Relaxed surfaces of SnCd15Ge8Si8P32 (P-4)

Miller indices refer to the conventional cell with roughly a = 11.5 Å, c = 10.7 Å. A slab's termination, or an adsorbate's site, needn't be the most stable one. Unless it was free, the lattice is the bulk crystal's, which may come from another functional.

A (110) slab (30 Cd, 16 Ge, 64 P, 16 Si and 2 Sn atoms), relaxed in r2SCAN with the first 56 atoms held:
128
Lattice="10.6213 0 0 0 16.2942 0 0 0 28.9828" pbc="T T F"
Cd 2.653 2.058 11.419
Si 7.953 2.064 11.385
Si 2.662 6.115 11.412
Cd 7.95 6.109 11.404
Cd 2.671 10.186 11.405
Si 7.96 10.178 11.411
Si 2.669 14.236 11.379
Cd 7.968 14.27 11.386
P 6.679 0.2 11.55
P 1.356 4.276 11.548
P 6.657 8.337 11.538
P 1.354 12.399 11.545
P 9.19 2.31 13.241
P 3.942 14.4 13.244
P 3.964 6.241 13.254
P 9.248 10.278 13.259
Sn 0 0 13.443
Ge 5.311 0 13.443
Ge 10.615 4.138 13.442
Cd 0 8.147 13.443
Ge 5.311 8.147 13.443
Cd 5.323 12.231 13.437
Ge 10.615 12.156 13.445
Cd 5.323 4.063 13.45
P 3.942 1.894 13.643
P 9.248 6.016 13.628
P 3.964 10.053 13.633
P 9.19 13.984 13.646
P 1.354 3.896 15.342
P 6.657 7.958 15.349
P 1.356 12.018 15.339
P 6.679 16.094 15.337
Cd 7.968 2.024 15.501
Si 2.669 2.058 15.507
Cd 2.671 6.108 15.482
Si 7.96 6.116 15.475
Si 2.662 10.179 15.475
Cd 7.95 10.186 15.482
Cd 2.653 14.236 15.467
Si 7.953 14.23 15.501
P 6.689 4.254 15.615
P 1.373 8.332 15.574
P 6.65 12.406 15.629
P 1.432 0.202 15.754
P 3.971 2.186 17.332
P 9.265 6.252 17.314
P 3.932 10.319 17.336
P 9.267 14.396 17.339
Cd -0.001 4.074 17.517
Ge 5.339 4.074 17.517
Ge 0.006 8.145 17.452
Cd 5.298 8.154 17.528
Cd 0.001 12.221 17.517
Ge 5.282 12.221 17.517
Cd 5.298 16.287 17.506
Ge 0.006 0.002 17.582
P 1.235 3.896 6.9
P 6.554 7.957 6.908
P 1.237 12.034 6.91
P 6.546 16.109 6.914
P 1.183 0.295 7.33
P 6.473 4.364 7.36
P 1.157 8.442 7.37
P 6.486 12.497 7.352
Cd 7.577 2.017 7.664
Cd 2.265 6.093 7.662
Cd 7.601 10.146 7.666
Cd 2.282 14.228 7.654
Si 2.22 2.226 7.811
Si 7.536 6.287 7.822
Si 2.223 10.364 7.821
Si 7.527 14.427 7.81
P 3.966 2.133 9.178
P 9.287 6.204 9.18
P 3.982 10.273 9.167
P 9.287 14.342 9.157
Ge 10.58 0.003 9.286
Cd 0.086 4.038 9.256
Ge 5.277 4.084 9.34
Cd 5.382 8.093 9.255
Cd 0.077 12.161 9.261
Ge 5.306 12.211 9.342
Cd 5.387 16.255 9.265
Ge 10.608 8.148 9.364
P 9.276 1.924 9.581
P 3.946 5.991 9.582
P 9.27 10.055 9.598
P 3.973 14.127 9.574
P 1.383 16.096 11.173
P 6.639 3.891 11.255
P 1.356 7.962 11.275
P 6.666 12.036 11.263
P 9.26 1.899 17.714
P 3.954 5.972 17.688
P 9.266 10.041 17.666
P 3.922 14.123 17.703
P 6.7 3.92 19.393
P 1.315 7.945 19.378
P 6.689 12.014 19.373
Si 2.659 6.119 19.543
Si 7.994 10.158 19.538
P 1.352 16.107 19.456
Cd 2.729 1.981 19.641
Si 7.967 2.058 19.577
Cd 8.073 6.113 19.621
Cd 2.693 10.12 19.626
Cd 8.012 14.202 19.64
Si 2.653 14.258 19.585
P 6.711 0.159 19.689
P 1.42 4.216 19.682
P 6.707 8.294 19.686
P 1.393 12.367 19.708
Ge 4.904 0.197 21.11
Ge 10.227 4.296 21.089
Ge 4.897 8.35 21.105
Ge 10.199 12.381 21.121
Cd 4.929 4.026 21.225
Cd 4.95 12.169 21.226
Cd 10.195 16.239 21.293
P 9.165 10.317 21.44
P 9.076 2.301 21.511
P 3.757 6.346 21.483
P 3.79 14.48 21.502
Sn 0.313 8.18 21.84
P 9.245 6.088 21.929
P 3.836 1.895 22.036
P 3.822 10.049 22.016
P 9.102 14.072 22.035

A (110) slab (30 Cd, 16 Ge, 64 P, 16 Si and 2 Sn atoms), relaxed in r2SCAN with the first 56 atoms held:
128
Lattice="10.6213 0 0 0 16.2942 0 0 0 29.1138" pbc="T T F"
Sn 0 0 11.466
Ge 5.311 0 11.466
Cd 5.323 4.063 11.473
Ge 10.615 4.138 11.465
Cd 0 8.147 11.466
Ge 5.311 8.147 11.466
Cd 5.323 12.231 11.46
Ge 10.615 12.156 11.468
P 3.942 1.894 11.666
P 9.248 6.016 11.651
P 3.964 10.053 11.656
P 9.19 13.984 11.669
P 1.354 3.896 13.365
P 6.657 7.958 13.372
P 1.356 12.018 13.362
P 6.679 16.094 13.36
Cd 7.968 2.024 13.524
Si 2.669 2.058 13.531
Cd 2.671 6.108 13.505
Si 7.96 6.116 13.498
Si 2.662 10.179 13.498
Cd 7.95 10.186 13.506
Cd 2.653 14.236 13.491
Si 7.953 14.23 13.525
P 6.689 4.254 13.638
P 1.373 8.332 13.597
P 6.65 12.406 13.652
P 1.432 0.202 13.777
P 9.265 6.252 15.337
P 3.971 2.186 15.355
P 3.932 10.319 15.359
P 9.267 14.396 15.362
Cd -0.001 4.074 15.54
Ge 5.339 4.074 15.54
Ge 0.006 8.145 15.475
Cd 0.001 12.221 15.54
Ge 5.282 12.221 15.54
Cd 5.298 16.287 15.529
Ge 0.006 0.002 15.605
Cd 5.298 8.154 15.551
P 9.265 1.896 15.743
P 3.971 5.961 15.725
P 9.267 10.045 15.718
P 3.932 14.122 15.721
P 1.432 7.945 17.303
P 6.689 3.893 17.442
P 6.65 12.036 17.428
Si 2.669 6.089 17.55
P 1.373 16.11 17.483
Cd 2.671 2.039 17.575
Si 7.96 2.031 17.582
Cd 7.968 6.123 17.556
Cd 2.653 10.205 17.589
Si 7.953 10.211 17.556
Si 2.662 14.262 17.582
Cd 7.95 14.256 17.574
P 9.138 6.282 6.936
P 9.087 14.428 6.888
P 3.783 2.165 7.007
P 3.789 10.335 6.958
Ge 10.582 16.182 7.229
P 9.104 1.814 7.419
P 3.767 5.872 7.508
P 9.087 9.98 7.5
P 3.692 14.036 7.525
Cd 10.21 12.35 7.644
Cd 10.185 4.104 7.682
Cd 4.904 8.208 7.747
Cd 4.906 0.024 7.758
Ge 4.873 3.856 7.919
Ge 10.187 7.97 7.883
Ge 4.837 12.025 7.922
Cd 8.084 14.335 9.185
P 1.259 16.149 9.238
Si 7.984 1.982 9.305
P 6.719 3.893 9.303
Cd 8.001 6.149 9.305
P 1.393 8.004 9.291
P 6.684 12.083 9.287
Cd 2.64 2.049 9.379
Si 2.644 6.105 9.43
Si 7.936 10.189 9.399
Cd 2.686 10.255 9.36
Si 2.596 14.289 9.468
P 6.685 0.156 9.59
P 1.327 4.27 9.577
P 6.666 8.327 9.593
P 1.312 12.422 9.585
P 9.221 2.186 11.278
P 3.947 6.242 11.29
P 9.212 10.303 11.288
P 3.934 14.4 11.299
P 6.647 0.194 17.709
P 1.348 4.261 17.707
P 6.673 8.35 17.712
P 1.352 12.422 17.714
P 9.271 2.157 19.4
P 3.974 6.27 19.367
P 9.315 10.317 19.382
P 3.96 14.382 19.406
Ge 0.001 4.051 19.625
Sn 0.119 8.167 19.626
Ge 5.286 8.214 19.611
Ge 5.29 16.288 19.625
Cd 5.385 4.143 19.71
Ge 0.095 12.242 19.701
Cd 5.369 12.241 19.728
Cd 0.07 0.04 19.758
P 3.992 1.955 19.813
P 9.237 5.969 19.783
P 3.951 10.114 19.776
P 9.299 14.158 19.786
Si 7.555 14.081 21.143
Si 2.236 1.865 21.162
Si 7.486 5.943 21.16
Cd 7.575 2.051 21.315
Cd 2.311 6.127 21.313
Cd 7.614 10.194 21.335
Cd 2.296 14.284 21.376
P 1.176 3.799 21.614
P 6.461 7.871 21.607
Si 2.606 10.149 21.609
P 6.469 15.997 21.614
P 1.239 11.95 21.696
P 1.258 8.404 21.854
P 1.265 0.211 22.093
P 6.548 4.255 22.079
P 6.587 12.404 22.053

A (101) slab (30 Cd, 16 Ge, 64 P, 16 Si and 2 Sn atoms), relaxed in r2SCAN with the first 60 atoms held:
128
Lattice="11.5218 0 0 0 15.6704 0 0 0 28.369" pbc="T T F"
P 4.124 1.021 11.169
P 9.838 1.017 11.196
Cd 0 2.963 11.245
Cd 5.761 2.963 11.246
P 4.544 8.781 11.231
P 10.324 8.782 11.243
Ge 0 10.799 11.246
Ge 5.761 10.779 11.225
Cd 5.761 14.703 11.236
Cd 11.498 14.722 11.244
Si 0.004 6.865 11.279
Si 5.761 6.88 11.256
P 4.295 12.592 11.415
P 10.041 12.607 11.441
P 7.226 10.821 13.047
P 1.48 10.846 13.064
P 1.777 14.524 13.088
Ge 2.928 0.874 13.164
Ge 8.597 0.884 13.171
Cd 2.878 4.774 13.211
Cd 8.644 4.774 13.21
P 1.204 6.732 13.172
P 6.975 6.74 13.157
Cd 2.878 8.681 13.181
Cd 8.654 8.691 13.206
Si 2.915 12.592 13.186
Si 8.607 12.586 13.191
P 7.425 14.519 13.198
P 1.412 2.658 13.37
P 7.137 2.69 13.365
P 4.364 0.885 15.007
P 10.031 1.004 14.999
Si 11.518 2.68 15.137
Cd 5.761 10.472 15.137
P 9.745 12.332 15.108
P 4.097 12.442 15.112
Si 5.76 2.655 15.15
P 4.547 4.561 15.165
P 10.318 4.577 15.159
Ge 0 6.582 15.172
Ge 5.761 6.563 15.151
Cd 0.024 10.478 15.156
Sn 0 14.398 15.151
Cd 5.761 14.399 15.152
P 4.279 8.368 15.318
P 10.049 8.392 15.34
P 1.198 2.488 17.046
P 6.978 2.475 17.044
P 1.473 6.603 16.989
P 7.242 6.583 16.963
Cd 2.886 0.543 17.085
Cd 8.635 0.508 17.118
Cd 8.644 4.427 17.102
Cd 2.868 4.451 17.114
Si 2.888 8.359 17.098
Si 8.634 8.358 17.099
P 7.398 10.243 17.113
P 1.684 10.27 17.112
Ge 2.925 12.25 17.139
Ge 8.594 12.243 17.129
P 10.112 9.281 7.018
P 4.225 9.417 6.958
P 3.865 5.175 7.126
Sn 0.112 7.053 7.068
P 10.259 12.926 7.148
P 4.509 12.963 7.143
P 9.715 5.27 7.187
P 4.143 1.034 7.428
P 9.897 1.012 7.429
Cd 11.149 3.262 7.733
Cd 5.276 7.199 7.682
Cd 5.4 3.285 7.752
Si 5.334 11.018 7.822
Si 11.112 10.985 7.825
Ge 11.199 14.865 7.921
Ge 5.421 14.89 7.955
Ge 2.933 5.075 9.207
Ge 8.712 5.109 9.241
Cd 2.908 8.925 9.187
Cd 8.752 8.867 9.183
Cd 8.657 12.847 9.236
Cd 2.913 12.874 9.221
P 1.533 15.008 9.22
P 7.304 15.005 9.199
Si 2.871 1.188 9.268
Si 8.627 1.188 9.275
P 1.656 3.071 9.278
P 7.441 3.092 9.271
P 1.247 10.941 9.288
P 7.013 10.894 9.259
P 1.366 6.856 9.449
P 7.152 6.872 9.454
P 4.331 5.12 11.134
P 10.103 5.113 11.154
P 1.413 14.071 17.328
P 7.133 14.075 17.275
P 4.109 8.228 18.979
P 9.862 8.236 18.978
P 4.372 12.319 18.993
P 10.101 12.306 18.955
P 4.523 0.306 19.053
P 10.28 0.318 19.065
Ge 5.743 2.286 19.053
Ge 11.503 2.294 19.065
Cd 0.021 6.307 19.132
Cd 5.797 6.302 19.108
P 4.359 4.19 19.187
P 10.114 4.193 19.191
Cd 0.064 10.196 19.177
Cd 5.827 10.187 19.212
Si 0 14.081 19.169
Si 5.815 14.088 19.159
Si 2.543 4.241 20.388
Si 8.294 4.25 20.39
Cd 2.498 0.214 20.59
Cd 8.253 0.218 20.612
Ge 2.443 8.1 20.558
Ge 8.208 8.115 20.571
Cd 2.41 11.948 20.663
Cd 8.168 11.976 20.672
P 1.339 2.497 20.954
P 7.091 2.504 20.95
P 0.957 13.976 21.133
P 1.621 6.06 21.218
P 7.374 6.071 21.211
P 6.71 13.992 21.161
P 1.328 9.781 21.451
P 7.106 9.8 21.474

A (112) slab (45 Cd, 24 Ge, 96 P, 24 Si and 3 Sn atoms), relaxed in r2SCAN with the first 64 atoms held:
192
Lattice="16.2942 0 0 0 19.4503 0 0 0 26.7614" pbc="T T F"
P 12.399 4.949 11.641
P 4.276 4.953 11.642
P 0.189 14.664 11.639
Ge 16.292 2.336 11.735
Cd 4.074 2.388 11.696
Ge 8.149 2.445 11.664
Cd 12.221 2.387 11.694
Ge 4.074 12.128 11.719
Cd 8.154 12.115 11.679
Ge 12.221 12.097 11.671
Cd 16.287 12.097 11.69
P 8.347 14.686 11.651
P 7.962 4.765 11.784
P 12.036 14.425 11.786
P 3.893 14.459 11.811
P 16.092 4.647 11.931
P 5.837 17.813 12.609
P 1.894 8.12 12.664
P 10.053 8.124 12.688
P 14.164 17.83 12.668
Si 14.236 5.528 12.833
Cd 2.058 5.553 12.798
Si 6.115 5.552 12.809
Cd 10.186 5.551 12.822
Si 10.211 15.244 12.807
Si 2.031 15.27 12.799
Cd 6.123 15.252 12.82
Cd 14.256 15.258 12.795
P 10.457 17.474 12.83
P 6.241 7.806 12.895
P 14.4 7.785 12.882
P 2.131 17.521 12.87
P 12.406 11.263 13.848
P 0.185 1.51 13.906
P 8.349 1.692 13.857
Ge 0 8.7 13.919
Cd 4.063 8.713 13.926
Ge 8.147 8.7 13.919
Cd 12.231 8.701 13.934
P 4.254 11.272 13.889
Cd 0 18.425 13.919
Ge 4.009 18.423 13.913
Sn 8.147 18.425 13.919
Ge 12.286 18.421 13.915
P 3.871 1.303 14.02
P 12.043 1.305 14.017
P 7.958 11.032 14.006
P 16.094 11.034 14.032
P 5.975 4.686 14.89
P 14.108 4.711 14.92
P 1.896 14.442 14.897
P 10.045 14.422 14.912
Si 2.032 2.13 15.04
Cd 6.089 2.119 15.037
Cd 14.255 2.142 15.044
Si 10.205 2.161 15.028
Si 6.116 11.849 15.029
Cd 10.186 11.849 15.017
Cd 2.024 11.875 15.022
Si 14.23 11.867 15.009
P 2.172 4.383 15.087
P 10.333 4.401 15.122
P 6.252 14.102 15.118
P 14.396 14.124 15.107
P 6.98 11.462 6.758
P 4.764 11.694 6.806
P 12.563 11.893 6.839
P 0.255 2.216 6.933
P 8.433 2.299 6.956
P 11.937 1.948 7.208
P 3.733 1.987 7.211
P 15.969 11.534 7.177
Ge 0.776 9.627 7.539
Ge 13.022 0.046 7.648
Ge 4.865 0.118 7.672
Cd 7.736 0.068 7.716
Cd 3.539 9.713 7.702
Cd 15.86 19.42 7.656
Cd 12.19 9.71 7.806
Ge 8.586 10.291 7.949
P 5.832 5.424 7.969
P 1.832 15.028 8.025
P 9.95 14.956 8.029
Cd 6.117 2.909 8.094
P 14.143 5.372 8.109
Cd 14.298 2.811 8.159
Cd 10.426 12.487 8.201
P 2.093 4.904 8.332
P 10.347 4.938 8.271
Si 14.165 12.375 8.327
P 14.388 14.608 8.263
P 6.203 14.741 8.322
Si 1.873 2.615 8.388
Si 10.108 2.693 8.369
Cd 1.729 12.57 8.42
Si 5.993 12.555 8.487
Cd 8.048 5.689 9.219
Cd 12.165 15.444 9.26
Cd 3.964 15.508 9.347
Ge 4.084 5.694 9.41
Ge 12.229 5.682 9.42
P 8.324 8.487 9.355
Ge 0.002 15.38 9.372
Ge 8.172 15.39 9.391
P 12.398 18.116 9.45
Sn 16.248 5.715 9.471
P 0.135 8.361 9.503
P 4.241 18.184 9.477
P 11.983 8.043 9.611
P 3.847 8.056 9.588
P 7.953 17.786 9.57
P 16.073 17.759 9.551
P 1.897 1.808 10.511
P 10.057 1.84 10.487
P 5.969 11.525 10.493
P 14.124 11.529 10.452
Cd 1.95 18.693 10.549
Cd 10.15 18.739 10.482
P 6.269 1.524 10.6
P 14.41 1.487 10.616
Si 2.035 8.92 10.613
Cd 6.068 8.933 10.564
Si 10.147 8.952 10.603
Cd 14.168 8.975 10.614
P 2.2 11.197 10.601
P 10.321 11.215 10.615
Si 6.13 18.714 10.55
Si 14.256 18.659 10.589
P 0.088 7.806 16.02
P 8.245 7.828 16.031
P 4.17 17.526 16.005
P 12.351 17.527 16.016
Cd 0.015 5.235 16.138
Cd 8.147 5.259 16.126
Ge 4.065 5.372 16.108
Ge 12.224 5.379 16.144
Cd 4.069 14.936 16.143
Ge 0.004 15.058 16.11
Ge 8.153 15.056 16.092
Cd 12.233 14.943 16.154
P 3.774 7.702 16.323
P 11.933 7.695 16.332
P 7.889 17.424 16.328
P 16.021 17.38 16.326
P 10.031 1.368 17.146
P 1.89 1.351 17.166
Cd 6.052 8.515 17.237
Cd 14.207 8.544 17.231
P 5.927 11.069 17.153
P 14.196 11.113 17.16
Cd 1.98 18.249 17.234
Cd 10.222 18.282 17.25
P 14.483 0.944 17.335
P 6.329 0.971 17.329
Si 1.803 8.47 17.28
Si 9.975 8.455 17.295
P 2.107 10.737 17.318
P 10.417 10.682 17.326
Si 5.865 18.215 17.267
Si 14.077 18.161 17.287
Cd 4.176 2.095 17.927
Cd 12.344 2.073 17.92
Cd 8.246 11.777 17.9
P 0.395 14.233 18.325
P 8.539 14.355 18.338
P 4.448 4.63 18.368
P 12.606 4.614 18.383
P 0.038 4.017 18.508
P 8.178 4.018 18.492
P 4.107 13.706 18.524
P 12.266 13.701 18.526
Ge 0.062 1.595 18.747
Ge 8.216 1.606 18.739
Ge 4.064 11.289 18.708
Ge 12.325 11.281 18.722
Si 6.555 5.406 18.813
Si 14.71 5.409 18.815
Sn 0.023 11.526 18.79
Si 2.473 15.087 18.787
Si 10.658 15.114 18.78
Cd 2.1 5.501 19.043
Cd 10.251 5.481 19.047
Cd 6.175 15.179 19.017
Cd 14.362 15.151 19.024
P 7.056 7.454 19.408
P 15.193 7.466 19.406
P 1.117 7.778 19.388
P 9.278 7.756 19.396
P 2.983 17.151 19.375
P 11.164 17.161 19.4
P 13.389 17.434 19.374
P 5.202 17.46 19.357

A (201) slab (45 Cd, 24 Ge, 96 P, 24 Si and 3 Sn atoms), relaxed in r2SCAN with the first 80 atoms held:
192
Lattice="11.5218 0 0 0 24.1661 0 0 0 28.9554" pbc="T T F"
P 9.745 1.874 11.638
P 4.097 1.979 11.606
P 1.198 8.014 11.588
P 6.978 8.001 11.59
P 4.124 14.063 11.565
P 9.838 14.068 11.591
P 1.204 20.115 11.615
P 6.975 20.117 11.598
Cd 0.024 0.135 12.282
Cd 5.761 0.123 12.266
Cd 2.886 6.187 12.254
Cd 8.635 6.164 12.296
Cd 5.761 12.203 12.271
Cd 11.498 12.223 12.272
Cd 2.878 18.274 12.284
Cd 8.644 18.275 12.283
P 7.157 4.233 13.136
P 4.295 10.263 13.122
P 10.041 10.286 13.142
P 1.412 16.323 13.118
P 7.137 16.353 13.104
P 4.279 22.356 13.117
P 10.049 22.387 13.13
P 1.491 4.255 13.254
Ge 0 8.511 13.542
Ge 5.761 8.486 13.528
Ge 2.928 14.569 13.5
Ge 8.597 14.58 13.503
Ge 5.761 20.594 13.542
Ge 8.594 2.443 13.578
Ge 2.925 2.453 13.586
Ge 0 20.62 13.556
P 1.777 12.632 14.081
P 7.398 0.546 14.21
P 1.684 0.57 14.2
P 4.544 6.597 14.179
P 10.324 6.602 14.191
P 7.425 12.663 14.187
P 4.547 18.705 14.202
P 10.318 18.718 14.191
Si 0.004 4.799 14.845
Si 5.761 4.806 14.817
Si 2.915 10.836 14.798
Si 8.607 10.832 14.805
Si 5.76 16.896 14.804
Si 11.518 16.915 14.784
Si 2.888 22.923 14.805
Si 8.634 22.923 14.805
P 1.48 9.143 15.247
P 7.226 9.115 15.239
P 4.364 15.174 15.241
P 10.031 15.285 15.195
P 4.385 3.084 15.289
P 10.109 3.08 15.257
P 1.473 21.226 15.269
P 7.242 21.199 15.251
Cd 0 1.096 16.073
Cd 5.761 1.096 16.074
Cd 2.878 7.133 16.057
Cd 8.654 7.15 16.077
Sn 0 13.18 16.074
Cd 5.761 13.18 16.074
Cd 2.868 19.231 16.082
Cd 8.644 19.204 16.079
P 4.124 23.399 16.629
P 1.204 5.286 16.679
P 6.975 5.288 16.662
P 9.745 11.21 16.701
P 4.097 11.316 16.67
P 6.978 17.338 16.654
P 1.198 17.35 16.652
P 9.838 23.405 16.655
Cd 2.878 3.445 17.348
Cd 8.644 3.445 17.347
Cd 0.024 9.471 17.346
Cd 5.761 9.459 17.33
Cd 2.886 15.523 17.318
Cd 5.761 21.54 17.335
Cd 11.498 21.56 17.336
Cd 8.635 15.5 17.36
P 9.81 0.735 7.916
Cd 10.992 2.922 7.852
P 1.129 6.693 7.942
P 4.024 12.716 7.924
P 6.9 18.805 7.937
P 3.929 0.763 7.95
Cd 5.547 2.57 8.009
P 7.033 6.592 7.955
Cd 2.774 8.492 7.989
Cd 8.582 8.465 7.97
P 9.799 12.701 7.956
Cd 5.719 14.447 7.983
Cd 11.398 14.525 7.983
P 1.098 18.848 7.96
Cd 2.764 20.629 7.988
Cd 8.582 20.552 7.995
Ge 5.876 23.347 8.135
Ge 0.217 11.135 8.188
Ge 5.967 11.155 8.152
Ge 8.82 17.24 8.175
Ge 0.206 23.34 8.15
Ge 8.899 4.969 8.271
Ge 2.97 5.082 8.265
Ge 2.929 17.314 8.342
P 1.616 3.315 9.241
P 4.732 9.324 9.181
P 1.788 15.411 9.218
P 7.584 15.417 9.207
P 4.672 21.519 9.213
P 10.448 21.534 9.207
P 7.515 3.32 9.263
P 10.435 9.353 9.264
Si 8.579 1.369 9.668
Si 5.784 7.379 9.74
Si 2.881 13.458 9.736
Si 8.625 13.456 9.744
Si 5.752 19.58 9.734
Si 2.805 1.393 9.798
Si 0.016 7.43 9.758
Si 11.472 19.581 9.79
P 4.269 5.787 10.192
P 1.404 11.835 10.214
P 7.14 11.836 10.189
P 4.294 17.928 10.211
P 10.023 17.918 10.196
P 1.36 23.922 10.204
P 7.13 23.925 10.174
P 10.089 5.733 10.288
Cd 5.764 15.976 10.949
Cd 2.906 9.903 10.975
Cd 8.616 9.934 11.023
Cd 11.483 15.994 11.007
Cd 2.861 22.015 11.007
Cd 8.626 22.021 11.006
Cd 5.725 3.888 11.053
Sn 11.503 3.773 11.167
P 1.481 1.428 17.945
P 4.283 7.531 17.985
P 1.482 13.512 17.966
P 4.289 19.598 17.994
P 7.105 1.573 18.204
P 7.069 13.615 18.205
P 9.939 7.527 18.275
Ge 2.779 11.665 18.533
P 10.042 19.663 18.524
Ge 2.838 23.857 18.499
Ge 5.756 5.894 18.605
Ge 5.721 17.917 18.606
Ge 8.686 24.057 18.618
Ge 8.614 11.909 18.656
Ge 0.039 17.779 18.723
Ge 0.059 5.854 18.758
P 4.61 3.962 19.194
P 7.429 10.045 19.21
P 1.739 9.763 19.344
P 4.605 15.981 19.253
P 1.735 21.905 19.273
P 7.186 22.401 19.322
P 10.584 3.738 19.379
P 10.388 15.797 19.441
Si 0.231 14.003 19.728
Si 0.379 1.866 19.785
Si 3.191 8.011 19.844
Si 3.065 20.038 19.784
Si 5.612 14.054 19.924
Si 8.102 20.479 19.865
Si 5.781 2.187 19.98
Si 8.546 8.229 20.016
P 10.28 12.395 20.275
P 10.242 0.401 20.353
P 3.897 0.736 20.36
P 3.706 12.764 20.374
P 1.541 6.522 20.51
P 1.464 18.556 20.463
P 6.643 6.94 20.579
P 6.531 18.989 20.629
Cd 2.584 16.333 20.733
P 10.13 20.306 20.653
Cd 2.652 4.249 20.775
Cd 11.215 9.963 20.86
Cd 5.113 22.663 20.924
Cd 8.754 3.002 20.97
Cd 5.838 10.896 21.131
Cd 8.668 14.246 21.149
P 4.958 8.286 21.333
P 1.945 13.919 21.274
Sn 0.104 22.477 21.333
P 2.108 1.769 21.378
P 4.729 20.158 21.394
P 6.66 2.231 21.946
P 9.582 8.471 21.919
P 6.397 13.533 21.904
